Relaxed crystal structures

N2O3 (P212121), relaxed in r2SCAN+D4:
{"group": "P2_12_12_1", "cell": {"a": 4.461, "b": 5.955, "c": 10.55}, "sites": [["N", "4a", 1.002, 0.9901, 0.955], ["N", "4a", 0.968, 0.9703, 0.1368], ["O", "4a", 0.1491, 0.0839, 0.1732], ["O", "4a", 0.2023, 0.1152, 0.9255], ["O", "4a", 0.8353, 0.8872, 0.8858]]}

NOBr (Pnma), relaxed in r2SCAN+D4:
{"group": "Pnma", "cell": {"a": 12.834, "b": 4.965, "c": 4.242}, "sites": [["Br", "4c", 0.0944, 0.25, 0.2769], ["N", "4c", 0.9078, 0.25, 0.4098], ["O", "4c", 0.8565, 0.25, 0.1989]]}

NO (P21/m), relaxed in r2SCAN+D4:
{"group": "P2_1/m", "cell": {"a": 4.468, "b": 4.899, "c": 5.654, "beta": 109.69}, "sites": [["N", "2e", 0.0356, 0.25, 0.2114], ["N", "2e", 0.7714, 0.25, 0.8609], ["O", "2e", 0.5069, 0.25, 0.8425], ["O", "2e", 0.8801, 0.25, 0.3372]]}

NO3 (Cmme), relaxed in r2SCAN+D4:
{"group": "Cmme", "cell": {"a": 5.701, "b": 8.363, "c": 5.038}, "sites": [["N", "4g", 0, 0.25, 0.1779], ["O", "4g", 0, 0.25, 0.9323], ["O", "8m", 0, 0.1225, 0.2999]]}

NO3 (Fmmm), no spin, relaxed in r2SCAN+D4:
{"group": "Fmmm", "cell": {"a": 5.723, "b": 7.691, "c": 11.171}, "sites": [["N", "8i", 0, 0, 0.1634], ["O", "8i", 0, 0, 0.2734], ["O", "16m", 0, 0.1395, 0.1081]]}

NOI (Pnma), relaxed in r2SCAN+D4:
{"group": "Pnma", "cell": {"a": 13.757, "b": 4.974, "c": 4.697}, "sites": [["I", "4c", 0.0946, 0.25, 0.2661], ["N", "4c", 0.9045, 0.25, 0.4016], ["O", "4c", 0.8536, 0.25, 0.2155]]}

NO2I (P21/m), relaxed in r2SCAN+D4:
{"group": "P2_1/m", "cell": {"a": 5.392, "b": 5.753, "c": 5.799, "beta": 109.97}, "sites": [["I", "2e", 0.0431, 0.25, 0.2638], ["N", "2e", 0.4132, 0.25, 0.18], ["O", "2e", 0.402, 0.25, 0.9698], ["O", "2e", 0.6191, 0.25, 0.3602]]}

NOI (Pmc21), relaxed in r2SCAN+D4:
{"group": "Pmc2_1", "cell": {"a": 4.374, "b": 8.594, "c": 5.644}, "sites": [["I", "2a", 0, 0.1518, 0], ["N", "2a", 0, 0.2689, 0.3814], ["O", "2a", 0, 0.4012, 0.3877]]}

NOI (C2/m), relaxed in r2SCAN+D4:
{"group": "C2/m", "cell": {"a": 5.818, "b": 5.312, "c": 10.317, "beta": 115.99}, "sites": [["I", "4i", 0.9065, 0, 0.1735], ["N", "4i", 0.5982, 0, 0.2969], ["O", "4i", 0.6958, 0, 0.4192]]}

NOI (C2/m), relaxed in r2SCAN+rVV10:
{"group": "C2/m", "cell": {"a": 5.726, "b": 5.302, "c": 10.16, "beta": 116.66}, "sites": [["I", "4i", 0.9061, 0, 0.1713], ["N", "4i", 0.5959, 0, 0.2975], ["O", "4i", 0.6978, 0, 0.4226]]}
